Relaxed surfaces of ZrN (P63/mmc)

Miller indices refer to the conventional cell with roughly a = 3.2 Å, c = 10.8 Å. A slab's termination, or an adsorbate's site, needn't be the most stable one. Unless it was free, the lattice is the bulk crystal's, which may come from another functional.

A (10-10) slab (16 N and 16 Zr atoms), relaxed in r2SCAN:
32
Lattice="3.2149 0 0 0 10.7956 0 0 0 27.0649" pbc="T T F"
Zr 1.607 2.699 7.744
N 0 1.276 8.433
N 0 4.121 8.433
Zr 1.607 0.088 9.433
Zr 1.607 5.31 9.433
Zr 0 2.699 10.341
N 0 6.644 10.265
N 0 9.55 10.265
Zr 1.607 8.097 11.1
N 1.607 1.274 11.221
N 1.607 4.124 11.221
Zr 0 5.428 12.166
Zr 0 10.765 12.166
N 1.607 6.705 13.04
N 1.607 9.488 13.04
Zr 1.607 2.699 13.113
N 0 1.308 14.025
N 0 4.09 14.025
Zr 0 8.097 13.951
Zr 1.607 0.03 14.899
Zr 1.607 5.367 14.899
N 0 6.672 15.844
N 0 9.522 15.844
Zr 0 2.699 15.965
Zr 1.607 8.097 16.724
N 1.607 1.246 16.8
N 1.607 4.152 16.8
Zr 0 5.485 17.632
Zr 0 10.708 17.632
N 1.607 6.674 18.632
N 1.607 9.519 18.632
Zr 0 8.097 19.321

A (20-21) slab (32 N and 32 Zr atoms), relaxed in r2SCAN with the first 28 atoms held:
64
Lattice="3.2149 0 0 1.6075 21.7699 0 0 0 27.9346" pbc="T T F"
Zr 3.215 12.909 11.642
Zr 1.607 21.058 11.757
Zr 1.607 7.437 11.872
N 3.215 16.853 12.151
Zr 3.215 4.641 12.447
N 1.607 11.381 12.381
N 3.215 19.672 12.514
N 1.607 14.2 12.744
Zr 1.607 1.846 13.023
Zr 3.215 9.995 13.138
Zr 1.607 18.144 13.253
N 1.607 5.79 13.531
N 3.215 0.318 13.761
Zr 3.215 15.348 13.828
N 1.607 8.609 13.895
N 3.215 3.137 14.125
Zr 1.607 12.553 14.403
Zr 3.215 20.702 14.518
Zr 3.215 7.081 14.633
N 1.607 16.497 14.912
N 3.215 11.025 15.142
Zr 1.607 4.285 15.209
N 1.607 19.316 15.275
N 3.215 13.844 15.506
Zr 3.215 1.49 15.784
Zr 1.607 9.639 15.899
Zr 3.215 17.788 16.014
N 3.215 5.434 16.293
Zr 1.607 2.54 7.73
N 3.215 1.034 8.232
N 3.215 3.868 8.581
Zr 1.607 13.202 9.082
Zr 3.215 21.453 9.069
N 3.215 11.698 9.587
Zr 1.607 4.921 9.741
N 1.607 20.01 9.696
N 3.215 14.522 9.957
Zr 3.215 2.207 10.285
Zr 1.607 10.419 10.453
Zr 3.215 18.617 10.561
N 3.215 6.117 10.782
N 1.607 0.679 10.978
Zr 1.607 15.685 10.996
N 3.215 8.998 11.158
N 1.607 3.504 11.347
N 3.215 21.684 16.513
Zr 1.607 14.972 16.576
N 3.215 8.255 16.678
N 1.607 2.812 16.882
Zr 1.607 20.267 17.208
Zr 3.215 12.182 17.262
Zr 1.607 6.722 17.365
N 3.215 16.163 17.675
Zr 3.215 4.004 17.906
N 1.607 10.633 17.927
N 3.215 18.991 18.106
N 1.607 13.532 18.258
Zr 3.215 9.206 18.597
Zr 1.607 17.459 18.664
N 1.607 5.056 19.057
N 1.607 7.887 19.435
Zr 3.215 14.835 19.352
Zr 3.215 6.381 19.93
N 1.607 15.925 20.091

A (10-11) slab (32 N and 32 Zr atoms), relaxed in r2SCAN:
64
Lattice="6.4299 0 0 1.6075 11.1488 0 0 0 25.784" pbc="T T F"
Zr 6.43 5.317 7.705
Zr 1.636 2.296 7.913
Zr 4.795 2.295 7.912
N 3.216 0.738 8.222
N 6.43 0.769 8.275
N 1.467 6.214 8.761
N 4.966 6.212 8.76
N 6.429 3.554 8.942
Zr 3.215 10.525 8.94
Zr 6.43 10.524 8.948
N 3.216 3.43 9.001
N 1.609 9.028 9.424
N 4.821 9.025 9.42
Zr 3.214 7.368 9.817
Zr 6.43 7.437 9.948
Zr 1.654 4.528 10.151
Zr 4.778 4.529 10.153
Zr 3.215 1.665 10.499
Zr 6.43 1.714 10.457
N 1.612 0.064 10.961
N 4.818 0.068 10.966
N 6.431 5.538 11.41
N 3.215 5.55 11.381
Zr 1.615 9.744 11.567
Zr 4.814 9.726 11.569
N 1.616 2.812 11.711
N 4.813 2.811 11.71
N 3.211 8.276 12.074
N 6.434 8.282 12.102
Zr 1.617 6.695 12.616
Zr 4.813 6.694 12.62
Zr 3.214 3.836 12.897
Zr 6.431 3.836 12.887
Zr 1.598 0.977 13.168
Zr 4.832 0.978 13.164
N 1.612 10.545 13.71
N 4.818 10.539 13.682
N 1.599 4.861 14.073
N 4.832 4.862 14.074
Zr 3.208 9.077 14.217
Zr 6.438 9.095 14.215
N 3.214 2.134 14.374
N 6.43 2.122 14.403
N 1.603 7.608 14.823
N 4.827 7.605 14.818
Zr 3.215 5.958 15.327
Zr 6.43 6.007 15.285
Zr 1.561 3.145 15.633
Zr 4.867 3.144 15.631
Zr 3.215 0.236 15.836
Zr 6.43 0.304 15.967
N 3.213 9.793 16.36
N 6.431 9.796 16.364
N 3.216 4.118 16.842
N 6.428 4.243 16.783
Zr 1.607 8.297 16.844
Zr 4.822 8.297 16.836
N 1.748 1.458 17.023
N 4.679 1.46 17.024
N 3.215 6.904 17.509
N 6.429 6.934 17.561
Zr 1.579 5.376 17.871
Zr 4.85 5.377 17.872
Zr 3.214 2.355 18.079

A (10-12) slab (20 N and 20 Zr atoms), relaxed in r2SCAN:
40
Lattice="3.2149 0 0 0 12.1471 0 0 0 27.7189" pbc="T T F"
N 0 2.527 7.731
Zr 0 0.665 8.619
N 1.607 11.178 8.634
Zr 1.607 3.427 8.697
Zr 0 9.631 9.006
N 1.607 8.056 9.096
Zr 0 6.404 9.402
N 1.607 1.548 9.962
N 0 4.259 10.278
Zr 1.607 11.57 11.018
N 0 9.874 11.132
Zr 0 2.314 11.355
Zr 1.607 8.285 11.39
N 0 6.743 11.629
Zr 1.607 5.06 11.762
N 0 0.253 12.464
N 1.607 2.961 12.802
Zr 0 10.274 13.452
N 1.607 8.602 13.627
Zr 1.607 0.968 13.859
Zr 0 7.042 13.859
N 1.607 5.482 14.092
Zr 0 3.809 14.267
N 1.607 11.123 14.917
N 0 1.683 15.255
Zr 1.607 9.024 15.956
N 0 7.341 16.09
Zr 1.607 5.799 16.329
Zr 0 11.769 16.364
N 0 4.209 16.587
Zr 1.607 2.513 16.701
N 0 9.824 17.441
N 1.607 0.388 17.757
Zr 0 7.68 18.317
N 1.607 6.027 18.623
Zr 0 4.453 18.713
Zr 1.607 10.657 19.022
Zr 0 1.272 19.1
N 1.607 2.905 19.085
N 0 11.556 19.988
